Relaxed surfaces of Ni5O8 (R-3m)

Miller indices refer to the conventional cell with roughly a = 5.7 Å, c = 14.6 Å. A slab's termination, or an adsorbate's site, needn't be the most stable one. Unless it was free, the lattice is the bulk crystal's, which may come from another functional.

A (01-12) slab (15 Ni and 24 O atoms), relaxed in r2SCAN+U with the first 13 atoms held:
39
Lattice="5.6495 0 0 0 5.8202 0 0 0 24.4199" pbc="T T F"
O 2.825 0.039 11.042
O 0 0.014 11.178
O 2.825 3.4 11.194
Ni 1.412 4.617 11.186
Ni 4.237 4.617 11.186
O 0 3.376 11.331
O 1.303 4.57 13.047
O 4.347 4.57 13.047
Ni 0 0.336 13.212
Ni 0 3.246 13.212
Ni 2.825 3.246 13.212
O 1.303 1.923 13.378
O 4.347 1.923 13.378
O 0 2.807 6.902
O 0 0.498 7.187
Ni 1.4 1.701 7.245
Ni 4.249 1.701 7.245
O 2.825 0.458 7.351
O 2.825 2.936 7.389
Ni 0 0.246 9.161
Ni 2.825 0.227 9.205
O 1.555 1.553 9.233
O 4.095 1.553 9.233
Ni 2.825 3.091 9.243
O 1.523 4.683 9.323
O 4.127 4.683 9.323
O 0 3.128 15.107
O 2.825 0.663 15.234
Ni 1.418 1.873 15.242
Ni 4.232 1.873 15.242
O 2.825 3.092 15.211
O 0 0.634 15.253
Ni 0 5.66 17.012
O 1.567 1.847 17.107
O 4.083 1.847 17.107
Ni 2.825 0.425 17.215
Ni 2.825 3.392 17.196
O 1.626 4.858 17.48
O 4.023 4.858 17.48

A (01-15) slab (25 Ni and 40 O atoms, net moment 1 μB), relaxed in r2SCAN+U with the first 24 atoms held:
65
Lattice="5.6495 0 0 2.8248 9.4726 0 0 0 26.1142" pbc="T T F"
O 4.347 6.624 10.821
O 6.952 6.624 10.821
Ni 2.825 7.891 11.238
Ni 5.65 7.891 11.238
O 4.347 9.158 11.655
O 6.952 9.158 11.655
O 5.65 4.682 11.969
O 2.825 4.601 12.082
Ni 2.825 1.049 12.483
Ni 4.237 5.785 12.483
Ni 7.062 5.785 12.483
O 5.65 6.97 12.884
O 2.825 6.889 12.997
O 1.522 2.412 13.311
O 4.127 2.412 13.311
Ni 2.825 3.679 13.728
Ni 5.65 3.679 13.728
O 1.522 4.947 14.145
O 4.127 4.947 14.145
O 2.825 0.47 14.459
O 5.65 0.389 14.572
Ni 1.412 1.574 14.973
Ni 4.237 1.574 14.973
Ni 2.825 6.31 14.973
O 2.825 3.673 7.037
O 5.65 3.565 7.15
Ni 4.233 4.785 7.526
Ni 7.066 4.785 7.526
O 2.825 5.984 7.559
Ni 5.65 0.083 7.684
O 5.65 5.888 8.004
O 1.324 1.339 8.297
O 4.326 1.339 8.297
Ni 2.825 2.687 8.748
Ni 5.65 2.654 8.767
O 1.284 3.842 9.274
O 4.365 3.842 9.274
O 2.825 8.864 9.47
O 5.65 8.807 9.582
Ni 1.422 0.517 9.994
Ni 4.227 0.517 9.994
Ni 5.65 5.268 9.955
O 5.65 1.675 10.402
O 2.825 1.62 10.483
O 2.825 2.762 15.372
O 5.65 2.679 15.478
O 4.124 7.706 15.777
O 7.175 7.706 15.777
Ni 2.825 8.938 16.232
Ni 5.65 8.92 16.221
O 1.303 0.752 16.65
O 4.347 0.752 16.65
O 2.825 5.686 16.845
O 5.65 5.696 16.889
Ni 5.65 2.183 17.43
Ni 4.238 6.781 17.416
Ni 7.061 6.781 17.416
O 2.825 7.98 17.847
O 5.65 7.889 17.883
O 1.306 3.385 18.358
O 4.343 3.385 18.358
Ni 2.825 4.524 18.487
Ni 5.65 4.634 18.6
O 4.194 5.765 18.96
O 7.105 5.765 18.96

A (11-23) slab (25 Ni and 40 O atoms, net moment 2 μB), relaxed in r2SCAN+U with the first 24 atoms held:
65
Lattice="5.8202 0 0 2.7419 9.3933 0 0 0 26.194" pbc="T T F"
O 4.665 1.904 10.878
O 6.118 6.709 10.906
Ni 5.988 3.349 11.385
Ni 7.359 8.045 11.385
O 1.492 4.793 11.893
O 2.781 9.382 11.864
O 6.142 9.316 12.002
O 4.665 4.651 12.191
Ni 4.617 1.201 12.604
Ni 3.078 5.897 12.604
Ni 5.988 5.897 12.604
O 7.312 7.144 13.017
O 5.835 2.478 13.206
O 3.376 2.413 13.343
O 4.665 7.001 13.315
Ni 4.617 3.749 13.822
Ni 5.988 8.446 13.822
O 4.57 0.497 14.33
O 5.859 5.085 14.301
O 3.4 5.02 14.439
O 1.923 0.354 14.628
Ni 3.246 1.601 15.041
Ni 6.157 1.601 15.041
Ni 4.617 6.297 15.041
O 4.805 8.709 6.407
O 3.528 8.638 6.584
O 1.336 3.963 7.356
Ni 1.499 0.629 7.689
Ni 2.728 5.047 7.757
O 4.107 6.174 7.906
Ni 5.723 5.24 7.964
O 2.724 1.791 8.33
O 6.032 1.685 8.505
O 7.326 6.321 8.484
Ni 3.058 7.565 8.947
Ni 1.472 2.986 8.959
O 4.218 9.066 9.433
O 2.727 4.258 9.47
O 6.086 4.268 9.632
O 7.435 8.92 9.725
Ni 3.07 0.813 10.115
Ni 5.986 0.791 10.157
Ni 7.351 5.518 10.186
O 1.483 2.044 10.575
O 2.773 6.774 10.765
O 4.561 2.86 15.467
O 5.839 7.582 15.643
O 3.4 7.551 15.668
O 1.903 2.686 15.76
Ni 4.603 8.827 16.236
Ni 3.221 4.171 16.303
O 3.128 0.773 16.74
O 0.594 0.657 16.799
O 4.58 5.625 16.809
O 1.852 5.529 17.188
Ni 1.825 1.89 17.441
Ni 3.204 6.743 17.514
Ni 6.198 6.872 17.464
O 4.527 8.024 17.933
O 2.877 3.25 18.063
Ni 1.356 4.192 18.288
O 7.729 7.719 18.367
Ni 2.941 9.251 18.526
O 6.297 2.562 18.65
O 1.226 1.471 19.183
